Relaxed structures: BaSr2GaO4F

In BaSr2GaO4F, every Sr atom was replaced by Mg, Ca or Pb. Each began in the structure of BaSr2GaO4F, and the atoms and the lattice relaxed within its symmetry.

BaSr2GaO4F (I4/mcm), relaxed in PBEsol (VASP):
{"group": "I4/mcm", "cell": {"a": 6.854, "c": 11.399}, "sites": [["Ba", "4a", 0, 0, 0.25], ["F", "4c", 0, 0, 0], ["Ga", "4b", 0, 0.5, 0.25], ["O", "16l", 0.1446, 0.3554, 0.1419], ["Sr", "8h", 0.1672, 0.3328, 0.5]]}

BaSr2GaO4F (I4/mcm), relaxed in r2SCAN (VASP):
{"group": "I4/mcm", "cell": {"a": 6.911, "c": 11.452}, "sites": [["Ba", "4a", 0, 0, 0.25], ["F", "4c", 0, 0, 0], ["Ga", "4b", 0, 0.5, 0.25], ["O", "16l", 0.1435, 0.3565, 0.1423], ["Sr", "8h", 0.1674, 0.3326, 0.5]]}

BaMg2GaO4F (I4/mcm), unstable to distortion according to a learned potential, relaxed in PBEsol (VASP):
{"group": "I4/mcm", "cell": {"a": 6.279, "c": 10.687}, "sites": [["Ba", "4a", 0, 0, 0.25], ["F", "4c", 0, 0, 0], ["Ga", "4b", 0, 0.5, 0.25], ["Mg", "8h", 0.1699, 0.3301, 0.5], ["O", "16l", 0.1479, 0.3521, 0.127]]}

BaMg2GaO4F (I4/mcm), unstable to distortion according to a learned potential, relaxed in r2SCAN (VASP):
{"group": "I4/mcm", "cell": {"a": 6.302, "c": 10.717}, "sites": [["Ba", "4a", 0, 0, 0.25], ["F", "4c", 0, 0, 0], ["Ga", "4b", 0, 0.5, 0.25], ["Mg", "8h", 0.1718, 0.3282, 0.5], ["O", "16l", 0.1475, 0.3525, 0.127]]}

BaCa2GaO4F (I4/mcm), relaxed in PBEsol (VASP):
{"group": "I4/mcm", "cell": {"a": 6.598, "c": 11.108}, "sites": [["Ba", "4a", 0, 0, 0.25], ["Ca", "8h", 0.1676, 0.3324, 0.5], ["F", "4c", 0, 0, 0], ["Ga", "4b", 0, 0.5, 0.25], ["O", "16l", 0.1461, 0.3539, 0.136]]}

BaCa2GaO4F (I4/mcm), relaxed in r2SCAN (VASP):
{"group": "I4/mcm", "cell": {"a": 6.652, "c": 11.16}, "sites": [["Ba", "4a", 0, 0, 0.25], ["Ca", "8h", 0.1675, 0.3325, 0.5], ["F", "4c", 0, 0, 0], ["Ga", "4b", 0, 0.5, 0.25], ["O", "16l", 0.1451, 0.3549, 0.1364]]}

BaPb2GaO4F (I4/mcm), unstable to distortion according to a learned potential, relaxed in PBEsol (VASP):
{"group": "I4/mcm", "cell": {"a": 6.938, "c": 11.464}, "sites": [["Ba", "4a", 0, 0, 0.25], ["F", "4c", 0, 0, 0], ["Ga", "4b", 0, 0.5, 0.25], ["O", "16l", 0.1473, 0.3527, 0.1466], ["Pb", "8h", 0.1683, 0.3317, 0.5]]}

BaPb2GaO4F (I4/mcm), unstable to distortion according to a learned potential, relaxed in r2SCAN (VASP):
{"group": "I4/mcm", "cell": {"a": 6.997, "c": 11.506}, "sites": [["Ba", "4a", 0, 0, 0.25], ["F", "4c", 0, 0, 0], ["Ga", "4b", 0, 0.5, 0.25], ["O", "16l", 0.1462, 0.3538, 0.1469], ["Pb", "8h", 0.1708, 0.3292, 0.5]]}

BaCa2GaO4F (I4/mcm), held on the lattice of BaSr2GaO4F, relaxed in HSE06 (VASP):
{"group": "I4/mcm", "cell": {"a": 6.915, "c": 11.442}, "sites": [["Ba", "4a", 0, 0, 0.25], ["Ca", "8h", 0.1722, 0.3278, 0.5], ["F", "4c", 0, 0, 0], ["Ga", "4b", 0, 0.5, 0.25], ["O", "16l", 0.1416, 0.3584, 0.1382]]}

BaCa2GaO4F (I4/mcm), held on the lattice of BaSr2GaO4F, relaxed in PBEsol (VASP):
{"group": "I4/mcm", "cell": {"a": 6.854, "c": 11.399}, "sites": [["Ba", "4a", 0, 0, 0.25], ["Ca", "8h", 0.1719, 0.3281, 0.5], ["F", "4c", 0, 0, 0], ["Ga", "4b", 0, 0.5, 0.25], ["O", "16l", 0.143, 0.357, 0.1372]]}

BaCa2GaO4F (I4/mcm), held on the lattice of BaSr2GaO4F, relaxed in r2SCAN (VASP):
{"group": "I4/mcm", "cell": {"a": 6.911, "c": 11.453}, "sites": [["Ba", "4a", 0, 0, 0.25], ["Ca", "8h", 0.1713, 0.3287, 0.5], ["F", "4c", 0, 0, 0], ["Ga", "4b", 0, 0.5, 0.25], ["O", "16l", 0.1418, 0.3582, 0.1376]]}
